Relaxed structures: P4/nmm Ba2OTe(001) on P63/mmc BN(0001)

3 cells of Ba2OTe(001) on 14 of BN(0001), with [100] along [11-20]; the film is strained by +4.0% and −4.3% in the plane and +0.2% along its normal. The learned potential PET-MAD placed the film on the substrate, for up to three pairs of terminations. DFT then relaxed up to 6 Å on each side of the interface, with the rest of the substrate held and the rest of the film rigid, and the same atoms of each slab alone.

The interface (84 B, 24 Ba, 84 N, 12 O and 12 Te atoms), relaxed in r2SCAN+rVV10:
216
Lattice="-5.0046 0 0 1.2511 -15.1693 0 0 0 50.4" pbc="T T F"
N -2.486 -14.447 6.822
N 0.016 -14.447 6.822
B -3.737 -13.725 6.823
B -1.234 -13.725 6.823
N -3.737 -12.28 6.822
N -1.235 -12.28 6.822
B -2.486 -11.557 6.823
B 0.017 -11.557 6.823
N -2.486 -10.113 6.822
N 0.016 -10.113 6.822
B -3.737 -9.39 6.823
B -1.235 -9.39 6.823
N -3.737 -7.946 6.822
N -1.235 -7.946 6.822
B -2.486 -7.223 6.823
B 0.017 -7.223 6.823
N -2.486 -5.779 6.822
N 0.016 -5.779 6.822
B -3.737 -5.056 6.823
B -1.234 -5.056 6.823
N -3.737 -3.611 6.822
N -1.235 -3.611 6.822
B -2.486 -2.889 6.823
B 0.017 -2.889 6.823
N -2.486 -1.444 6.822
N 0.016 -1.444 6.822
B -3.737 -0.722 6.823
B -1.234 -0.722 6.823
B -2.512 -14.456 10.146
B -0.01 -14.456 10.146
N -3.763 -13.734 10.145
N -1.261 -13.734 10.145
B -3.763 -12.289 10.146
B -1.261 -12.289 10.146
N -2.512 -11.567 10.145
N -0.01 -11.567 10.145
B -2.512 -10.122 10.146
B -0.01 -10.122 10.146
N -3.763 -9.4 10.145
N -1.261 -9.4 10.145
B -3.763 -7.955 10.146
B -1.261 -7.955 10.146
N -2.512 -7.233 10.145
N -0.01 -7.233 10.145
B -2.512 -5.788 10.146
B -0.01 -5.788 10.146
N -3.763 -5.066 10.145
N -1.261 -5.066 10.145
B -3.763 -3.621 10.146
B -1.261 -3.621 10.146
N -2.512 -2.898 10.145
N -0.01 -2.898 10.145
B -2.512 -1.454 10.146
B -0.01 -1.454 10.146
N -3.763 -0.732 10.145
N -1.261 -0.732 10.145
N -2.502 -14.447 13.514
N 0 -14.447 13.514
B -3.753 -13.725 13.514
B -1.251 -13.725 13.514
N -3.753 -12.28 13.514
N -1.251 -12.28 13.514
B -2.502 -11.558 13.514
B 0 -11.558 13.514
N -2.502 -10.113 13.514
N 0 -10.113 13.514
B -3.753 -9.39 13.514
B -1.251 -9.39 13.514
N -3.753 -7.946 13.514
N -1.251 -7.946 13.514
B -2.502 -7.224 13.514
B 0 -7.224 13.514
N -2.502 -5.779 13.514
N 0 -5.779 13.514
B -3.753 -5.056 13.514
B -1.251 -5.056 13.514
N -3.753 -3.612 13.514
N -1.251 -3.612 13.514
B -2.502 -2.889 13.514
B 0 -2.889 13.514
N -2.502 -1.445 13.514
N 0 -1.445 13.514
B -3.753 -0.722 13.514
B -1.251 -0.722 13.514
B -2.502 -14.447 16.75
B 0 -14.447 16.75
N -3.753 -13.725 16.75
N -1.251 -13.725 16.75
B -3.753 -12.28 16.75
B -1.251 -12.28 16.75
N -2.502 -11.558 16.75
N 0 -11.558 16.75
B -2.502 -10.113 16.75
B 0 -10.113 16.75
N -3.753 -9.39 16.75
N -1.251 -9.39 16.75
B -3.753 -7.946 16.75
B -1.251 -7.946 16.75
N -2.502 -7.224 16.75
N 0 -7.224 16.75
B -2.502 -5.779 16.75
B 0 -5.779 16.75
N -3.753 -5.056 16.75
N -1.251 -5.056 16.75
B -3.753 -3.612 16.75
B -1.251 -3.612 16.75
N -2.502 -2.889 16.75
N 0 -2.889 16.75
B -2.502 -1.445 16.75
B 0 -1.445 16.75
N -3.753 -0.722 16.75
N -1.251 -0.722 16.75
N -2.534 -14.466 19.999
N -0.032 -14.465 20.001
B -3.785 -13.743 20.001
B -1.283 -13.743 20.002
N -3.785 -12.298 20.004
N -1.282 -12.298 20.002
B -2.533 -11.576 20.004
B -0.031 -11.576 20.003
N -2.535 -10.131 20.007
N -0.033 -10.131 20.009
B -3.786 -9.409 20.008
B -1.284 -9.408 20.008
N -3.787 -7.964 20.009
N -1.284 -7.964 20.01
B -2.536 -7.242 20.011
B -0.033 -7.242 20.01
N -2.536 -5.798 20.01
N -0.034 -5.797 20.012
B -3.787 -5.075 20.009
B -1.285 -5.075 20.008
N -3.789 -3.631 20.005
N -1.286 -3.631 20.006
B -2.537 -2.909 20.006
B -0.035 -2.908 20.005
N -2.535 -1.464 20.003
N -0.033 -1.463 20.005
B -3.786 -0.741 20.001
B -1.284 -0.741 20.001
B -0.088 -14.478 23.247
N -1.336 -13.761 23.218
N -2.59 -2.925 23.219
B -2.586 -14.48 23.263
N -3.84 -13.761 23.255
B -3.835 -12.318 23.273
B -1.34 -12.32 23.27
N -2.588 -11.592 23.269
N -0.085 -11.593 23.298
B -2.588 -10.148 23.276
B -0.087 -10.145 23.26
N -3.841 -9.427 23.277
N -1.337 -9.426 23.267
B -3.836 -7.981 23.295
B -1.341 -7.981 23.292
N -2.589 -7.258 23.258
N -0.086 -7.259 23.311
B -2.589 -5.817 23.288
B -0.084 -5.815 23.279
N -3.84 -5.093 23.29
N -1.336 -5.094 23.306
B -3.838 -3.645 23.283
B -1.343 -3.645 23.277
N -0.089 -2.925 23.278
B -2.591 -1.486 23.264
B -0.086 -1.483 23.264
N -3.841 -0.758 23.276
N -1.339 -0.758 23.289
Ba 0.143 -10.821 26.708
Ba -0.267 -5.776 26.705
Ba -0.661 -0.725 26.713
Te -2.138 -13.361 27.048
Te -2.971 -3.253 27.04
Te -2.565 -8.303 27.052
O 0.139 -10.837 29.095
O -0.276 -5.783 29.092
O -0.687 -0.728 29.099
Ba 0.345 -13.369 29.972
Ba -2.365 -10.843 30.025
Ba -0.073 -8.312 29.977
Ba -2.781 -5.787 30.022
Ba -0.489 -3.258 29.976
Ba -3.193 -0.73 30.027
O -2.158 -13.372 30.893
O -2.575 -8.316 30.893
O -2.992 -3.26 30.893
Te 0.136 -10.844 32.995
Te -0.281 -5.787 32.995
Te -0.698 -0.731 32.995
Ba -2.159 -13.371 33.34
Ba -2.576 -8.315 33.34
Ba -2.993 -3.258 33.34
Ba 0.136 -10.842 36.668
Ba -0.281 -5.785 36.668
Ba -0.698 -0.729 36.668
Te -2.156 -13.371 37.013
Te -2.574 -8.315 37.013
Te -2.991 -3.258 37.013
O 0.136 -10.844 39.116
O -0.281 -5.787 39.116
O -0.698 -0.731 39.116
Ba 0.343 -13.368 39.97
Ba -2.368 -10.84 40.012
Ba -0.074 -8.312 39.97
Ba -2.785 -5.784 40.012
Ba -0.491 -3.255 39.97
Ba -3.202 -0.727 40.012
O -2.155 -13.367 40.89
O -2.572 -8.311 40.89
O -2.989 -3.255 40.89
Te 0.136 -10.84 42.949
Te -0.281 -5.784 42.949
Te -0.698 -0.727 42.949
Ba -2.156 -13.368 43.277
Ba -2.573 -8.311 43.277
Ba -2.99 -3.255 43.277

The strained slab of P4/nmm Ba2OTe(001) alone (24 Ba, 12 O and 12 Te atoms), relaxed in r2SCAN+rVV10:
48
Lattice="-5.0046 0 0 1.2511 -15.1693 0 0 0 30.24" pbc="T T F"
Ba 0.037 -10.917 6.846
Ba -0.38 -5.858 6.847
Ba -0.798 -0.803 6.846
Te -2.257 -13.446 7.173
Te -2.675 -8.386 7.174
Te -3.091 -3.331 7.175
O 0.036 -10.914 9.235
O -0.38 -5.858 9.235
O -0.797 -0.803 9.236
Ba 0.242 -13.445 10.113
Ba -0.175 -8.385 10.11
Ba -0.592 -3.329 10.112
Ba -2.467 -10.914 10.158
Ba -2.884 -5.859 10.155
Ba -3.301 -0.802 10.157
O -2.26 -13.447 11.009
O -2.677 -8.391 11.009
O -3.094 -3.334 11.009
Te 0.034 -10.918 13.112
Te -0.383 -5.862 13.112
Te -0.8 -0.806 13.112
Ba -2.261 -13.446 13.457
Ba -2.678 -8.389 13.457
Ba -3.095 -3.333 13.457
Ba 0.034 -10.917 16.785
Ba -0.383 -5.86 16.785
Ba -0.8 -0.804 16.785
Te -2.259 -13.446 17.13
Te -2.675 -8.389 17.13
Te -3.093 -3.333 17.13
O 0.034 -10.918 19.232
O -0.383 -5.862 19.232
O -0.8 -0.806 19.232
Ba 0.241 -13.443 20.087
Ba -2.47 -10.915 20.129
Ba -0.176 -8.387 20.087
Ba -2.887 -5.858 20.129
Ba -0.593 -3.33 20.087
Ba -3.304 -0.802 20.129
O -2.257 -13.442 21.007
O -2.674 -8.386 21.007
O -3.091 -3.33 21.007
Te 0.034 -10.915 23.066
Te -0.383 -5.859 23.066
Te -0.799 -0.802 23.066
Ba -2.258 -13.443 23.394
Ba -2.675 -8.386 23.394
Ba -3.092 -3.33 23.394
